Relaxed crystal structures

Na2Pb(OH)6 (R-3), relaxed in r2SCAN+rVV10:
{"group": "R-3", "cell": {"a": 5.957, "c": 14.011}, "sites": [["Na", "6c", 0, 0, 0.3325], ["Pb", "3a", 0, 0, 0], ["O", "18f", 0.0019, 0.31, 0.0836], ["H", "18f", 0.0417, 0.2873, 0.1487]]}

K2Pb(OH)6 (R-3), relaxed in r2SCAN+rVV10:
{"group": "R-3", "cell": {"a": 6.564, "c": 12.805}, "sites": [["K", "6c", 0, 0, 0.286], ["Pb", "3a", 0, 0, 0], ["O", "18f", 0.084, 0.3068, 0.0954], ["H", "18f", 0.2204, 0.3379, 0.1385]]}

NaCaO(OH) (Cmcm), relaxed in r2SCAN+rVV10:
{"group": "Cmcm", "cell": {"a": 3.368, "b": 20.392, "c": 3.364}, "sites": [["Na", "4c", 0, 0.0821, 0.25], ["O", "4c", 0, 0.1939, 0.25], ["Ca", "4c", 0, 0.3085, 0.25], ["O", "4c", 0, 0.4308, 0.25], ["H", "4c", 0, 0.478, 0.25]]}

KBaO(OH) (Cmcm), relaxed in r2SCAN+rVV10:
{"group": "Cmcm", "cell": {"a": 3.897, "b": 22.159, "c": 3.886}, "sites": [["K", "4c", 0, 0.0726, 0.25], ["O", "4c", 0, 0.1941, 0.25], ["Ba", "4c", 0, 0.312, 0.25], ["O", "4c", 0, 0.4387, 0.25], ["H", "4c", 0, 0.4822, 0.25]]}

Ca4(SH)(OH)7 (P3m1), relaxed in r2SCAN+rVV10:
{"group": "P3m1", "cell": {"a": 7.308, "c": 5.12}, "sites": [["Ca", "3d", 0.8254, 0.1746, 0], ["Ca", "1b", "1/3", "2/3", 0.0348], ["S", "1a", 0, 0, 0.3301], ["H", "1a", 0, 0, 0.5906], ["O", "3d", 0.5054, 0.4946, 0.231], ["H", "3d", 0.507, 0.493, 0.4189], ["O", "3d", 0.1687, 0.8313, 0.8127], ["H", "3d", 0.1633, 0.8367, 0.6246], ["O", "1c", "2/3", "1/3", 0.766], ["H", "1c", "2/3", "1/3", 0.5777]]}

NaBaO(OH) (P21), relaxed in r2SCAN+rVV10:
{"group": "P2_1", "cell": {"a": 3.883, "b": 3.855, "c": 9.954, "beta": 98.72}, "sites": [["Na", "2a", 0.0606, 0.26, 0.1258], ["O", "2a", 0.1994, 0.2582, 0.3645], ["Ba", "2a", 0.3087, 0.2566, 0.64], ["O", "2a", 0.2848, 0.2391, 0.9165], ["H", "2a", 0.4548, 0.3917, 0.9692]]}

NaCaO(OH) (P21), relaxed in r2SCAN+rVV10:
{"group": "P2_1", "cell": {"a": 3.39, "b": 3.369, "c": 9.825, "beta": 97.22}, "sites": [["Na", "2a", 0.1186, 0.26, 0.1486], ["O", "2a", 0.2071, 0.2613, 0.3821], ["Ca", "2a", 0.2946, 0.2611, 0.6222], ["O", "2a", 0.3706, 0.235, 0.8804], ["H", "2a", 0.4685, 0.394, 0.96]]}

Ca9(HTe)(OH)17 (R3m), relaxed in r2SCAN+rVV10:
{"group": "R3m", "cell": {"a": 10.904, "c": 15.439}, "sites": [["Ca", "9b", 0.8785, 0.1215, 0.984], ["Ca", "9b", 0.2204, 0.7796, 0.0116], ["Ca", "9b", 0.5579, 0.4421, 0.0085], ["Te", "3a", 0, 0, 0.1133], ["H", "3a", 0, 0, 0.219], ["O", "18c", 0.3361, 0.0087, 0.0743], ["H", "18c", 0.3127, 0.0147, 0.1337], ["O", "3a", 0, 0, 0.4182], ["H", "3a", 0, 0, 0.4806], ["O", "3a", 0, 0, 0.7518], ["H", "3a", 0, 0, 0.8142], ["O", "9b", 0.1114, 0.8886, 0.9256], ["H", "9b", 0.1122, 0.8878, 0.8631], ["O", "9b", 0.4481, 0.5519, 0.9441], ["H", "9b", 0.4437, 0.5563, 0.882], ["O", "9b", 0.7694, 0.2306, 0.925], ["H", "9b", 0.7669, 0.2331, 0.8627]]}

Ca9(HTe)(OH)17 (Cm), relaxed in r2SCAN+rVV10:
{"group": "Cm", "cell": {"a": 18.785, "b": 10.86, "c": 7.991, "beta": 139.37}, "sites": [["Ca", "2a", 0.8625, 0, 0.952], ["Ca", "4b", 0.0491, 0.1774, 0.9693], ["Ca", "2a", 0.2376, 0, 0.0505], ["Ca", "4b", 0.9015, 0.3295, 0.0378], ["Ca", "2a", 0.5769, 0, 0.0593], ["Ca", "4b", 0.2348, 0.3361, 0.0454], ["Te", "2a", 0.1118, 0, 0.371], ["H", "2a", 0.2485, 0, 0.6007], ["O", "4b", 0.2396, 0.1691, 0.2425], ["O", "4b", 0.9073, 0.1577, 0.2287], ["O", "4b", 0.0788, 0.3302, 0.2365], ["H", "4b", 0.2824, 0.1686, 0.4198], ["H", "4b", 0.9791, 0.1406, 0.4002], ["H", "4b", 0.135, 0.2999, 0.4103], ["O", "2a", 0.4206, 0, 0.2611], ["H", "2a", 0.4849, 0, 0.4455], ["O", "2a", 0.7564, 0, 0.2785], ["H", "2a", 0.8226, 0, 0.4619], ["O", "2a", 0.0451, 0, 0.7901], ["O", "4b", 0.8733, 0.1679, 0.7826], ["H", "2a", 0.9896, 0, 0.6054], ["H", "4b", 0.8114, 0.1667, 0.5974], ["O", "2a", 0.3928, 0, 0.8252], ["O", "4b", 0.7291, 0.3259, 0.8565], ["H", "2a", 0.3606, 0, 0.6577], ["H", "4b", 0.6705, 0.3457, 0.6754], ["O", "2a", 0.6999, 0, 0.7912], ["O", "4b", 0.0492, 0.3464, 0.8028], ["H", "2a", 0.6365, 0, 0.6067], ["H", "4b", 0.9918, 0.3526, 0.6183]]}

Ca9(HTe)(OH)17 (Cm), relaxed in r2SCAN+rVV10:
{"group": "Cm", "cell": {"a": 12.29, "b": 10.86, "c": 8.076, "beta": 98.87}, "sites": [["Ca", "2a", 0, 0, 0], ["Ca", "2a", 0.301, 0, 0.6712], ["Ca", "2a", 0.6394, 0, 0.3475], ["Ca", "4b", 0.1417, 0.164, 0.3413], ["Ca", "4b", 0.3339, 0.3185, 0.6379], ["Ca", "4b", 0.4713, 0.1671, 0.0092], ["O", "2a", 0.1191, 0, 0.5267], ["O", "2a", 0.1695, 0, 0.1575], ["O", "2a", 0.4533, 0, 0.2014], ["O", "2a", 0.472, 0, 0.8238], ["O", "2a", 0.8354, 0, 0.4724], ["O", "4b", 0.0046, 0.1694, 0.8153], ["O", "4b", 0.1415, 0.3302, 0.5299], ["O", "4b", 0.1493, 0.3298, 0.1694], ["O", "4b", 0.2952, 0.1713, 0.8435], ["O", "4b", 0.3287, 0.1531, 0.4685], ["O", "4b", 0.4626, 0.3407, 0.1861], ["H", "2a", 0.0555, 0, 0.583], ["H", "2a", 0.2284, 0, 0.0914], ["H", "2a", 0.3844, 0, 0.2446], ["H", "2a", 0.5423, 0, 0.7856], ["H", "2a", 0.8034, 0, 0.0763], ["H", "2a", 0.8914, 0, 0.4006], ["H", "4b", 0.0699, 0.1674, 0.7627], ["H", "4b", 0.0952, 0.3313, 0.6158], ["H", "4b", 0.2014, 0.3394, 0.0928], ["H", "4b", 0.236, 0.2056, 0.8937], ["H", "4b", 0.3878, 0.1366, 0.406], ["H", "4b", 0.3963, 0.3432, 0.2357], ["Te", "2a", 0.7421, 0, 0.878]]}

Ca9(OH)16Te·H2O (Cm), relaxed in r2SCAN+rVV10:
{"group": "Cm", "cell": {"a": 18.822, "b": 10.904, "c": 8.131, "beta": 140.85}, "sites": [["Ca", "2a", 0.8625, 0, 0.952], ["Ca", "4b", 0.0332, 0.1768, 0.9365], ["Ca", "2a", 0.2151, 0, -0.0039], ["Ca", "4b", 0.8781, 0.3233, -0.0111], ["Ca", "2a", 0.5775, 0, 0.0617], ["Ca", "4b", 0.2201, 0.3373, 0.0103], ["Te", "2a", 0.1167, 0, 0.3565], ["H", "2a", 0.2919, 0, 0.6099], ["O", "4b", 0.2285, 0.1694, 0.2039], ["O", "4b", 0.8978, 0.1623, 0.2059], ["O", "4b", 0.0606, 0.332, 0.1988], ["H", "4b", 0.2662, 0.1661, 0.3762], ["H", "4b", 0.9729, 0.1533, 0.3838], ["H", "4b", 0.1141, 0.2971, 0.3707], ["O", "2a", 0.3987, 0, 0.1933], ["H", "2a", 0.4693, 0, 0.3785], ["O", "2a", 0.7516, 0, 0.2584], ["H", "2a", 0.8238, 0, 0.4421], ["O", "2a", 0.0212, 0, 0.7438], ["O", "4b", 0.8546, 0.167, 0.7482], ["H", "2a", 0.9693, 0, 0.5594], ["H", "4b", 0.7905, 0.1628, 0.5606], ["O", "2a", 0.3766, 0, 0.7372], ["O", "4b", 0.7015, 0.3211, 0.8041], ["H", "2a", 0.3765, 0, 0.6176], ["H", "4b", 0.6527, 0.3503, 0.6292], ["O", "2a", 0.6892, 0, 0.7654], ["O", "4b", 0.0329, 0.3516, 0.7792], ["H", "2a", 0.6301, 0, 0.5783], ["H", "4b", 0.9751, 0.3579, 0.5928]]}

Ca8(HTe)(OH)15 (Cm), relaxed in r2SCAN+rVV10:
{"group": "Cm", "cell": {"a": 12.428, "b": 14.498, "c": 8.01, "beta": 137.07}, "sites": [["Ca", "2a", 0.797, 0, 0.959], ["Ca", "2a", 0.3256, 0, 0.0051], ["Ca", "4b", 0.8302, 0.2459, 0.0083], ["Ca", "4b", 0.0421, 0.137, 0.9187], ["Ca", "4b", 0.592, 0.1235, 0.0394], ["Te", "2a", 0.171, 0, 0.3376], ["H", "2a", 0.0876, 0, 0.4308], ["O", "2a", 0.6, 0, 0.2435], ["H", "2a", 0.6805, 0, 0.4199], ["O", "4b", 0.0886, 0.2443, 0.1955], ["H", "4b", 0.1749, 0.2177, 0.355], ["O", "4b", 0.3201, 0.1275, 0.1841], ["H", "4b", 0.3761, 0.1178, 0.3507], ["O", "4b", 0.8474, 0.1208, 0.2159], ["H", "4b", 0.947, 0.1196, 0.3869], ["O", "2a", 0.0456, 0, 0.7575], ["H", "2a", 0.9603, 0, 0.5806], ["O", "2a", 0.5654, 0, 0.8221], ["H", "2a", 0.4558, 0, 0.6641], ["O", "4b", 0.0589, 0.2652, 0.7776], ["H", "4b", 0.9855, 0.2768, 0.605], ["O", "4b", 0.3262, 0.129, 0.8271], ["H", "4b", 0.261, 0.1211, 0.6555], ["O", "4b", 0.7957, 0.1242, 0.7669], ["H", "4b", 0.7017, 0.1327, 0.5938]]}

Ca8(OH)14Te·H2O (P1), relaxed in r2SCAN+rVV10:
{"group": "P1", "cell": {"a": 9.609, "b": 9.729, "c": 8.302, "alpha": 119.79, "beta": 121.41, "gamma": 99.25}, "sites": [["Ca", "1a", 0.827, 0.827, 0.013], ["Ca", "1a", 0.2709, 0.2906, 0.9289], ["Ca", "1a", 0.5389, 0.0488, 0.96], ["Ca", "1a", 0.0121, 0.539, 0.9162], ["Ca", "1a", 0.8824, 0.1622, 0.8975], ["Ca", "1a", 0.1293, 0.8907, 0.8735], ["Ca", "1a", 0.3887, 0.6641, 0.9223], ["Ca", "1a", 0.6366, 0.3889, -0.0826], ["Te", "1a", 0.1973, 0.1901, 0.3479], ["O", "1a", 0.4902, 0.6224, 0.6872], ["H", "1a", 0.512, 0.7105, 0.6564], ["H", "1a", 0.406, 0.4848, 0.5296], ["O", "1a", 0.5481, 0.5607, 0.1202], ["H", "1a", 0.656, 0.6624, 0.3072], ["O", "1a", 0.8091, 0.3147, 0.1407], ["O", "1a", 0.2953, 0.812, 0.1228], ["H", "1a", 0.9182, 0.4038, 0.3269], ["H", "1a", 0.3634, 0.9251, 0.2965], ["O", "1a", 0.1661, 0.4442, 0.1261], ["O", "1a", 0.4325, 0.1929, 0.1453], ["H", "1a", 0.2353, 0.5151, 0.3043], ["H", "1a", 0.4614, 0.2495, 0.3017], ["O", "1a", 0.6932, 0.9491, 0.1769], ["O", "1a", 0.9186, 0.6755, 0.1456], ["H", "1a", 0.7868, 0.0638, 0.3602], ["H", "1a", 0.0159, 0.764, 0.3332], ["O", "1a", -0.0258, 0.0025, 0.6863], ["H", "1a", 0.8831, 0.9322, 0.5033], ["O", "1a", 0.7236, 0.2551, 0.689], ["O", "1a", 0.2356, 0.753, 0.6929], ["H", "1a", 0.6276, 0.1684, 0.5021], ["H", "1a", 0.1619, 0.6667, 0.5107], ["O", "1a", 0.1015, 0.3892, 0.7142], ["O", "1a", 0.3709, 0.121, 0.7384], ["H", "1a", 0.0573, 0.3031, 0.5461], ["H", "1a", 0.2826, 0.0606, 0.5594], ["O", "1a", 0.6108, 0.8855, 0.7076], ["O", "1a", 0.859, 0.6534, 0.7276], ["H", "1a", 0.5239, 0.8162, 0.5249], ["H", "1a", 0.7398, 0.5488, 0.5445]]}

Ca8(HTe)(OH)15 (Cm), relaxed in r2SCAN+rVV10:
{"group": "Cm", "cell": {"a": 10.933, "b": 14.498, "c": 8.01, "beta": 129.27}, "sites": [["Ca", "2a", 0, 0, 0], ["Ca", "2a", 0.4714, 0, 0.9889], ["Ca", "4b", 0.0046, 0.2541, 0.0061], ["Ca", "4b", 0.2165, 0.363, 0.5195], ["Ca", "4b", 0.2664, 0.1235, 0.4986], ["O", "2a", 0.2398, 0, 0.6627], ["O", "2a", 0.2744, 0, 0.3105], ["O", "2a", 0.72, 0, 0.6876], ["O", "4b", 0.0006, 0.129, 0.1792], ["O", "4b", 0.0218, 0.3792, 0.8329], ["O", "4b", 0.2333, 0.2348, 0.694], ["O", "4b", 0.263, 0.2557, 0.3356], ["O", "4b", 0.4701, 0.1242, 0.1784], ["O", "4b", 0.4945, 0.3725, 0.8101], ["H", "2a", 0.1301, 0, 0.6013], ["H", "2a", 0.3549, 0, 0.2949], ["H", "2a", 0.6347, 0, 0.694], ["H", "2a", 0.762, 0, 0.0983], ["H", "4b", 0.0505, 0.1178, 0.7554], ["H", "4b", 0.1214, 0.3804, 0.8612], ["H", "4b", 0.1599, 0.2232, 0.7199], ["H", "4b", 0.3493, 0.2823, 0.3488], ["H", "4b", 0.3761, 0.1327, 0.1634], ["H", "4b", 0.4354, 0.3789, 0.2204], ["Te", "2a", 0.8454, 0, 0.3583]]}
